Relaxed surfaces of Nb4GaC3 (P63/mmc)

Miller indices refer to the conventional cell with roughly a = 3.2 Å, c = 24.0 Å. A slab's termination, or an adsorbate's site, needn't be the most stable one. Unless it was free, the lattice is the bulk crystal's, which may come from another functional.

A (0001) slab (6 C, 2 Ga and 8 Nb atoms), relaxed in RPBE with the first 8 atoms held:
16
Lattice="3.1705 0 0 -1.5853 2.7458 0 0 0 36.7378" pbc="T T F"
Ga 0 1.831 6.1
Nb 0 0 8.379
C 1.585 0.915 9.547
Nb 0 1.831 10.844
C 0 0 12.188
Nb 1.585 0.915 13.532
C 0 1.831 14.826
Nb 0 0 16.001
Ga 1.585 0.915 18.237
Nb 0 0 20.467
C 0 1.831 21.655
Nb 1.585 0.915 22.956
C 0 0 24.285
Nb 0 1.831 25.627
C 1.585 0.915 26.958
Nb 0 0 28.079

A (0001) slab with O added as an adsorbate (24 C, 8 Ga, 32 Nb and 1 O atoms), relaxed in RPBE with the first 32 atoms held:
65
Lattice="6.3411 0 0 -3.1705 5.4915 0 0 0 36.7378" pbc="T T F"
Ga 0 1.831 6.1
Ga 3.171 1.831 6.1
Ga -1.585 4.576 6.1
Ga 1.585 4.576 6.1
Nb 0 0 8.379
Nb 3.171 0 8.379
Nb -1.585 2.746 8.379
Nb 1.585 2.746 8.379
C 1.585 0.915 9.547
C 4.756 0.915 9.547
C 0 3.661 9.547
C 3.171 3.661 9.547
Nb 0 1.831 10.844
Nb 3.171 1.831 10.844
Nb -1.585 4.576 10.844
Nb 1.585 4.576 10.844
C 0 0 12.188
C 3.171 0 12.188
C -1.585 2.746 12.188
C 1.585 2.746 12.188
Nb 1.585 0.915 13.532
Nb 4.756 0.915 13.532
Nb 0 3.661 13.532
Nb 3.171 3.661 13.532
C 0 1.831 14.826
C 3.171 1.831 14.826
C -1.585 4.576 14.826
C 1.585 4.576 14.826
Nb 0 0 16.001
Nb 3.171 0 16.001
Nb -1.585 2.746 16.001
Nb 1.585 2.746 16.001
Ga 1.585 0.915 18.233
Ga 4.756 0.917 18.234
Ga -0.002 3.66 18.234
Ga 3.172 3.66 18.234
Nb 0.001 0.001 20.464
Nb 3.17 0.001 20.464
Nb -1.585 2.746 20.461
Nb 1.585 2.745 20.464
C 0.002 1.829 21.648
C 3.168 1.829 21.648
C -1.585 4.579 21.648
C 1.585 4.576 21.644
Nb 4.756 0.913 22.939
Nb 0.002 3.662 22.939
Nb 3.169 3.662 22.939
Nb 1.585 0.915 22.953
C -1.585 2.746 24.27
C 1.585 2.752 24.283
C 0.006 5.488 24.283
C 3.165 5.488 24.283
Nb -0.026 1.845 25.623
Nb 3.196 1.845 25.623
Nb -1.585 4.547 25.623
Nb 1.585 4.576 25.635
C 1.585 0.915 26.802
C 4.756 0.918 26.982
C -0.002 3.66 26.982
C 3.173 3.66 26.982
Nb 0.062 0.036 28.104
Nb 3.108 0.036 28.104
Nb -1.585 2.746 28.071
Nb 1.585 2.674 28.104
O 1.585 0.915 29.321

A (0001) slab with O added as an adsorbate (24 C, 8 Ga, 32 Nb and 1 O atoms), relaxed in RPBE with the first 32 atoms held:
65
Lattice="6.3411 0 0 -3.1705 5.4915 0 0 0 36.7378" pbc="T T F"
Ga 0 1.831 6.1
Ga 3.171 1.831 6.1
Ga -1.585 4.576 6.1
Ga 1.585 4.576 6.1
Nb 0 0 8.379
Nb 3.171 0 8.379
Nb -1.585 2.746 8.379
Nb 1.585 2.746 8.379
C 1.585 0.915 9.547
C 4.756 0.915 9.547
C 0 3.661 9.547
C 3.171 3.661 9.547
Nb 0 1.831 10.844
Nb 3.171 1.831 10.844
Nb -1.585 4.576 10.844
Nb 1.585 4.576 10.844
C 0 0 12.188
C 3.171 0 12.188
C -1.585 2.746 12.188
C 1.585 2.746 12.188
Nb 1.585 0.915 13.532
Nb 4.756 0.915 13.532
Nb 0 3.661 13.532
Nb 3.171 3.661 13.532
C 0 1.831 14.826
C 3.171 1.831 14.826
C -1.585 4.576 14.826
C 1.585 4.576 14.826
Nb 0 0 16.001
Nb 3.171 0 16.001
Nb -1.585 2.746 16.001
Nb 1.585 2.746 16.001
Ga 1.585 0.915 18.233
Ga 4.756 0.914 18.233
Ga 0.001 3.662 18.233
Ga 3.169 3.662 18.233
Nb 0 0 20.459
Nb 3.17 0 20.459
Nb -1.585 2.746 20.452
Nb 1.585 2.745 20.459
C 0 1.831 21.645
C 3.171 1.831 21.645
C -1.585 4.576 21.645
C 1.585 4.576 21.644
Nb 1.585 0.915 22.938
Nb 4.756 0.921 22.944
Nb -0.005 3.658 22.944
Nb 3.176 3.658 22.944
C -1.585 2.746 24.262
C 1.585 2.747 24.277
C 0.001 5.491 24.277
C 3.169 5.491 24.277
Nb 0.019 1.82 25.629
Nb 3.152 1.82 25.629
Nb -1.585 4.598 25.629
Nb 1.585 4.576 25.611
C 1.585 0.915 26.915
C 4.756 0.916 26.931
C -0.001 3.661 26.931
C 3.171 3.661 26.931
Nb -1.585 2.746 28.025
Nb 1.585 2.798 28.106
Nb 0.045 5.466 28.106
Nb 3.126 5.466 28.106
O 1.585 4.576 29.279
